Relaxed point defects in SrAlH5 (Pnma)

Each is one defect in a periodic cell, named by the atoms that it adds and removes. Nearby atoms may have rearranged, and its site needn't be the most stable one. Unless it was free, the lattice is the bulk crystal's, which may come from another functional.

One H vacancy (Al8H39Sr8, charge +1), loosely relaxed in r2SCAN:
55
Lattice="-8.2072 -4.8985 0 8.2072 -4.8985 0 0 -4.8985 8.7178" pbc="T T T"
H 0.342 -6.053 0.572
H 0.336 -1.301 0.567
Al -6.014 -6.105 0.744
Al 2.201 -6.126 0.742
H -2.306 -8.572 0.771
H 3.937 -6.188 0.95
H -2.24 -3.696 0.871
H -4.279 -6.059 0.974
H 2.026 -7.511 1.556
H -6.19 -4.73 1.576
H 2.101 -4.749 1.59
H 2.094 -2.607 1.554
Sr -0.024 -3.666 1.874
Sr -0.006 -8.55 2.202
Sr 4.081 -8.557 2.357
Sr -4.159 -8.552 2.531
H -2.058 -7.463 2.711
H -2.056 -9.627 2.751
H 6.199 -7.481 2.775
H -2.008 -4.719 2.835
H -0.165 -10.909 3.469
H 1.961 -8.529 3.511
H -0.169 -6.223 3.483
H 1.789 -3.654 3.488
Al -1.918 -6.124 3.615
Al 6.293 -6.1 3.6
H -3.762 -6.176 3.743
H 4.444 -6.078 3.729
H -4.523 -8.58 5.01
H 3.859 -8.584 4.985
Al -6.527 -8.584 5.096
Al 2.088 -8.584 5.121
H -1.885 -10.959 5.227
H -1.887 -6.177 5.242
H 0.285 -8.572 5.307
H -0.012 -3.672 5.271
H 2.127 -9.993 5.898
H 1.905 -5.086 5.861
H 2.152 -7.254 6.035
H -6.288 -7.243 5.959
Sr -4.101 -10.781 6.209
Sr -4.1 -6.384 6.219
Sr 0.053 -10.808 6.699
Sr 0.051 -6.36 6.712
H -2.217 -12.154 7.174
H -2.095 -9.973 7.18
H 6.007 -9.911 7.186
H -2.09 -7.192 7.185
H -3.958 -8.579 7.736
H 2.273 -10.936 7.834
H 2.272 -6.125 7.837
Al -2.224 -8.584 7.985
H -0.36 -8.585 8.043
Al 6.42 -8.577 7.965
H -0.144 -13.464 8.092

One H vacancy (Al8H39Sr8, charge -1), loosely relaxed in r2SCAN:
55
Lattice="-8.2072 -4.8985 0 8.2072 -4.8985 0 0 -4.8985 8.7178" pbc="T T T"
H 0.385 -6.12 0.615
H 0.393 -1.201 0.632
H -2.268 -8.627 0.752
Al -5.944 -6.094 0.76
Al 2.265 -6.129 0.752
H -2.332 -3.734 0.809
H 3.982 -6.153 1.003
H -4.227 -6.078 1.015
H 2.101 -2.624 1.498
H 2.083 -7.473 1.642
H 2.093 -4.774 1.622
Sr -0.009 -8.571 1.751
H -6.136 -4.831 1.766
Sr -0.03 -3.652 1.876
Sr -4.122 -8.539 2.411
Sr 4.037 -8.558 2.543
H 6.145 -7.435 2.635
H -1.976 -7.44 2.714
H -2.045 -4.672 2.807
H -1.976 -9.581 2.878
H -0.131 -5.984 3.347
H -0.148 -11.123 3.358
H 1.835 -3.58 3.43
H 1.799 -8.502 3.605
Al -1.839 -6.077 3.577
Al 6.343 -6.135 3.581
H -3.729 -6.13 3.721
H 4.476 -6.136 3.735
H -4.473 -8.608 4.937
Al -6.326 -8.611 5.032
H 3.734 -8.589 5.067
H -1.82 -11.156 5.201
Al 1.794 -8.557 5.241
H -1.818 -6.056 5.199
H 0.151 -3.689 5.282
H 0.09 -8.46 5.386
H 1.988 -5.191 5.661
H 1.921 -10.017 5.944
H -6.177 -7.251 5.881
H 2.025 -7.239 6.16
Sr -4.087 -6.224 6.217
Sr 4.134 -6.041 6.245
Sr 0.012 -11.37 6.895
Sr 0.017 -5.909 6.892
H -1.962 -9.967 7.09
H -2.033 -7.154 7.127
H 5.96 -9.818 7.234
H -2.232 -12.244 7.279
H -3.866 -8.6 7.554
H 2.289 -11.174 7.854
Al -2.134 -8.574 7.911
H 2.297 -5.855 7.873
H 0.437 -13.504 8.046
Al 5.148 -8.592 8.007
H -0.354 -8.496 8.157

One Sr vacancy (Al8H40Sr7, charge -2), relaxed in r2SCAN:
55
Lattice="-8.2072 -4.8985 0 8.2072 -4.8985 0 0 -4.8985 8.7178" pbc="T T T"
H 0.388 -5.826 0.504
H 0.389 -1.504 0.51
H -2.28 -8.574 0.822
Al -6.054 -6.129 0.776
Al 2.155 -6.109 0.767
H -2.28 -3.706 0.831
H 3.931 -6.168 0.941
H -4.275 -6.11 0.943
H 1.942 -7.475 1.572
H -6.244 -4.769 1.596
H 2.154 -4.72 1.616
H 2.139 -2.616 1.631
Sr -0.02 -3.666 1.928
Sr 3.941 -8.552 2.394
Sr -4.02 -8.548 2.458
H 6.077 -7.477 2.677
H -2.132 -4.718 2.749
H -1.91 -9.666 2.833
H -1.9 -7.445 2.801
H 1.798 -8.558 3.523
H 1.909 -3.677 3.485
H -0.17 -11.404 3.596
Al 6.356 -6.165 3.599
Al -1.838 -6.067 3.605
H -0.156 -5.737 3.581
H -3.806 -6.14 3.761
H 4.404 -6.13 3.761
H -4.419 -8.577 4.988
H 3.769 -8.579 4.982
Al -6.28 -8.586 5.098
Al 1.858 -8.575 5.117
H -1.907 -11.043 5.229
H -1.897 -6.097 5.23
H 0.21 -3.688 5.32
H 0.162 -8.571 5.48
H 2.044 -9.954 5.946
H -6.141 -7.208 5.931
H 2.065 -5.086 5.893
H 2.056 -7.233 6.002
Sr 4.148 -6.181 6.304
Sr -4.06 -6.084 6.3
Sr 0.04 -11.059 6.759
Sr 0.042 -6.099 6.772
H -2.068 -9.957 7.101
H -2.072 -7.188 7.107
H -2.074 -12.059 7.16
H 6.126 -9.988 7.153
H 4.3 -8.569 7.617
H -3.929 -8.573 7.699
H -0.346 -13.477 7.889
H 2.273 -11.073 7.853
Al -2.192 -8.575 7.93
H 2.274 -6.044 7.861
Al 6.079 -8.577 7.953
H -0.391 -8.561 8.068
